Relaxed structures from a DFT study of these cases:
- Fe (Im-3m)
- pseudomorphic Fe on Rh(100)

They can include metastable forms and reference structures, such as a clean host or a free molecule. Learned potentials proposed many of the starting structures, and made any amorphous part.

Whole layers (FeRh9, net moment 3.1 μB), relaxed in r2SCAN+rVV10 with the first 2 atoms held:
10
Lattice="2.6787 0 0 0 2.6787 0 0 0 37.2" pbc="T T F"
Rh 0 0 2
Rh 1.339 1.339 3.894
Rh 0 0 5.78
Rh 1.339 1.339 7.686
Rh 0 0 9.573
Rh 1.339 1.339 11.465
Rh 0 0 13.37
Rh 1.339 1.339 15.252
Rh 0 0 17.165
Fe 1.339 1.339 18.945

Whole layers (FeRh9, net moment 3 μB), relaxed in PBEsol with the first 2 atoms held:
10
Lattice="2.673 0 0 0 2.673 0 0 0 37.1215" pbc="T T F"
Rh 0 0 1.996
Rh 1.337 1.337 3.886
Rh 0 0 5.767
Rh 1.337 1.337 7.668
Rh 0 0 9.553
Rh 1.337 1.337 11.441
Rh 0 0 13.339
Rh 1.337 1.337 15.215
Rh 0 0 17.131
Fe 1.337 1.337 18.844

Whole layers (FeRh9, net moment 3.1 μB), relaxed in rev-vdW-DF2 with the first 2 atoms held:
10
Lattice="2.6953 0 0 0 2.6953 0 0 0 37.4306" pbc="T T F"
Rh 0 0 2.012
Rh 1.348 1.348 3.918
Rh 0 0 5.815
Rh 1.348 1.348 7.732
Rh 0 0 9.633
Rh 1.348 1.348 11.536
Rh 0 0 13.451
Rh 1.348 1.348 15.344
Rh 0 0 17.277
Fe 1.348 1.348 19.014

Whole layers (FeRh9, net moment 3.2 μB), relaxed in RPBE with the first 2 atoms held:
10
Lattice="2.725 0 0 0 2.725 0 0 0 37.8443" pbc="T T F"
Rh 0 0 2.035
Rh 1.363 1.363 3.961
Rh 0 0 5.878
Rh 1.363 1.363 7.817
Rh 0 0 9.738
Rh 1.363 1.363 11.663
Rh 0 0 13.6
Rh 1.363 1.363 15.512
Rh 0 0 17.466
Fe 1.363 1.363 19.237

Whole layers (Fe2Rh9, net moment 6.1 μB), relaxed in r2SCAN+rVV10 with the first 2 atoms held:
11
Lattice="2.6787 0 0 0 2.6787 0 0 0 37.2" pbc="T T F"
Rh 0 0 2
Rh 1.339 1.339 3.894
Rh 0 0 5.781
Rh 1.339 1.339 7.687
Rh 0 0 9.576
Rh 1.339 1.339 11.469
Rh 0 0 13.373
Rh 1.339 1.339 15.255
Rh 0 0 17.18
Fe 1.34 1.34 18.942
Fe 0 0 20.555

Whole layers (Fe2Rh9, net moment 5.3 μB), relaxed in PBEsol with the first 2 atoms held:
11
Lattice="2.673 0 0 0 2.673 0 0 0 37.1215" pbc="T T F"
Rh 0 0 1.996
Rh 1.337 1.337 3.886
Rh 2.672 2.672 5.767
Rh 1.335 1.335 7.669
Rh 2.67 2.67 9.555
Rh 1.333 1.333 11.441
Rh 2.67 2.67 13.338
Rh 1.333 1.333 15.223
Rh 2.666 2.666 17.126
Fe 1.338 1.338 18.874
Fe 2.578 2.578 20.404

Whole layers (Fe2Rh9, net moment 5.5 μB), relaxed in rev-vdW-DF2 with the first 2 atoms held:
11
Lattice="2.6953 0 0 0 2.6953 0 0 0 37.4306" pbc="T T F"
Rh 0 0 2.012
Rh 1.348 1.348 3.918
Rh 0 0 5.814
Rh 1.348 1.348 7.732
Rh 0 0 9.633
Rh 1.347 1.347 11.534
Rh 0.001 0.001 13.448
Rh 1.349 1.349 15.347
Rh 2.694 2.694 17.267
Fe 1.352 1.352 19.038
Fe 2.6 2.6 20.599

Whole layers (Fe2Rh9, net moment 5.8 μB), relaxed in RPBE with the first 2 atoms held:
11
Lattice="2.725 0 0 0 2.725 0 0 0 37.8443" pbc="T T F"
Rh 0 0 2.035
Rh 1.363 1.363 3.961
Rh 0 0 5.877
Rh 1.363 1.363 7.817
Rh 0 0 9.738
Rh 1.363 1.363 11.663
Rh 0 0 13.598
Rh 1.363 1.363 15.515
Rh 0.001 0.001 17.462
Fe 1.363 1.363 19.265
Fe 0 0 20.89

Whole layers (Fe2Rh9, net moment 6.1 μB), relaxed in r2SCAN+rVV10 with the first 2 atoms held:
11
Lattice="2.6787 0 0 0 2.6787 0 0 0 37.2" pbc="T T F"
Rh 0 0 2
Rh 1.339 1.339 3.894
Rh 0 0 5.78
Rh 1.34 1.34 7.686
Rh 0.001 0.001 9.574
Rh 1.34 1.34 11.466
Rh 0 0 13.371
Rh 1.341 1.341 15.252
Rh 0.008 0.008 17.172
Fe 1.321 1.321 18.946
Fe 2.572 2.572 20.586

Whole layers (Fe3Rh9, net moment 8.8 μB), relaxed in r2SCAN+rVV10 with the first 2 atoms held:
12
Lattice="2.6787 0 0 0 2.6787 0 0 0 37.2" pbc="T T F"
Rh 0 0 2
Rh 1.339 1.339 3.894
Rh 2.678 2.678 5.78
Rh 1.338 1.338 7.685
Rh 2.677 2.677 9.573
Rh 1.338 1.338 11.465
Rh 2.677 2.677 13.37
Rh 1.337 1.337 15.249
Rh 2.676 2.676 17.181
Fe 1.336 1.336 18.912
Fe 2.675 2.675 20.535
Fe 1.336 1.336 22.119

Whole layers (Fe3Rh9, net moment 7.3 μB), relaxed in PBEsol with the first 2 atoms held:
12
Lattice="2.673 0 0 0 2.673 0 0 0 37.1215" pbc="T T F"
Rh 0 0 1.996
Rh 1.337 1.337 3.886
Rh 0 0 5.767
Rh 1.337 1.337 7.669
Rh 0 0 9.555
Rh 1.337 1.337 11.442
Rh 0 0 13.338
Rh 1.337 1.337 15.218
Rh 0.001 0.001 17.142
Fe 1.337 1.337 18.846
Fe 0.001 0.001 20.347
Fe 1.337 1.337 21.816

Whole layers (Fe3Rh9, net moment 7.7 μB), relaxed in rev-vdW-DF2 with the first 2 atoms held:
12
Lattice="2.6953 0 0 0 2.6953 0 0 0 37.4306" pbc="T T F"
Rh 0 0 2.012
Rh 1.348 1.348 3.918
Rh 0 0 5.814
Rh 1.348 1.348 7.732
Rh 0 0 9.633
Rh 1.348 1.348 11.536
Rh 0 0 13.448
Rh 1.348 1.348 15.344
Rh 0 0 17.28
Fe 1.348 1.348 19.007
Fe 0.001 0.001 20.542
Fe 1.348 1.348 22.04

Whole layers (Fe3Rh9, net moment 8.3 μB), relaxed in RPBE with the first 2 atoms held:
12
Lattice="2.725 0 0 0 2.725 0 0 0 37.8443" pbc="T T F"
Rh 0 0 2.035
Rh 1.363 1.363 3.961
Rh 0 0 5.877
Rh 1.363 1.363 7.817
Rh 0.001 0.001 9.738
Rh 1.363 1.363 11.662
Rh 0.001 0.001 13.598
Rh 1.364 1.364 15.513
Rh 0.001 0.001 17.469
Fe 1.364 1.364 19.236
Fe 0.002 0.002 20.849
Fe 1.364 1.364 22.403

Whole layers (FeRh9, net moment 4.8 μB), relaxed in r2SCAN+rVV10 with the first 2 atoms held:
10
Lattice="2.6787 0 0 0 2.6787 0 0 0 37.2" pbc="T T F"
Rh 0 0 2
Rh 1.339 1.339 3.894
Rh 0 0 5.78
Rh 1.339 1.339 7.684
Rh 0 0 9.576
Rh 1.339 1.339 11.473
Rh 0 0 13.359
Rh 1.339 1.339 15.261
Fe 0 0 17.096
Rh 1.339 1.339 18.788

Whole layers (FeRh9, net moment 2.7 μB), relaxed in PBEsol with the first 2 atoms held:
10
Lattice="2.673 0 0 0 2.673 0 0 0 37.1215" pbc="T T F"
Rh 0 0 1.996
Rh 1.337 1.337 3.886
Rh 0 0 5.767
Rh 1.337 1.337 7.668
Rh 0 0 9.556
Rh 1.337 1.337 11.445
Rh 0 0 13.329
Rh 1.337 1.337 15.23
Fe 0 0 17.007
Rh 1.337 1.337 18.661

Whole layers (FeRh9, net moment 3 μB), relaxed in rev-vdW-DF2 with the first 2 atoms held:
10
Lattice="2.6953 0 0 0 2.6953 0 0 0 37.4306" pbc="T T F"
Rh 0 0 2.012
Rh 1.348 1.348 3.918
Rh 0 0 5.814
Rh 1.348 1.348 7.731
Rh 0 0 9.634
Rh 1.348 1.348 11.539
Rh 0 0 13.44
Rh 1.348 1.348 15.356
Fe 0 0 17.154
Rh 1.348 1.348 18.835

Whole layers (FeRh9, net moment 3.5 μB), relaxed in RPBE with the first 2 atoms held:
10
Lattice="2.725 0 0 0 2.725 0 0 0 37.8443" pbc="T T F"
Rh 0 0 2.035
Rh 1.363 1.363 3.961
Rh 0 0 5.877
Rh 1.363 1.363 7.815
Rh 0 0 9.74
Rh 1.363 1.363 11.667
Rh 0 0 13.59
Rh 1.363 1.363 15.518
Fe 0 0 17.372
Rh 1.363 1.363 19.093
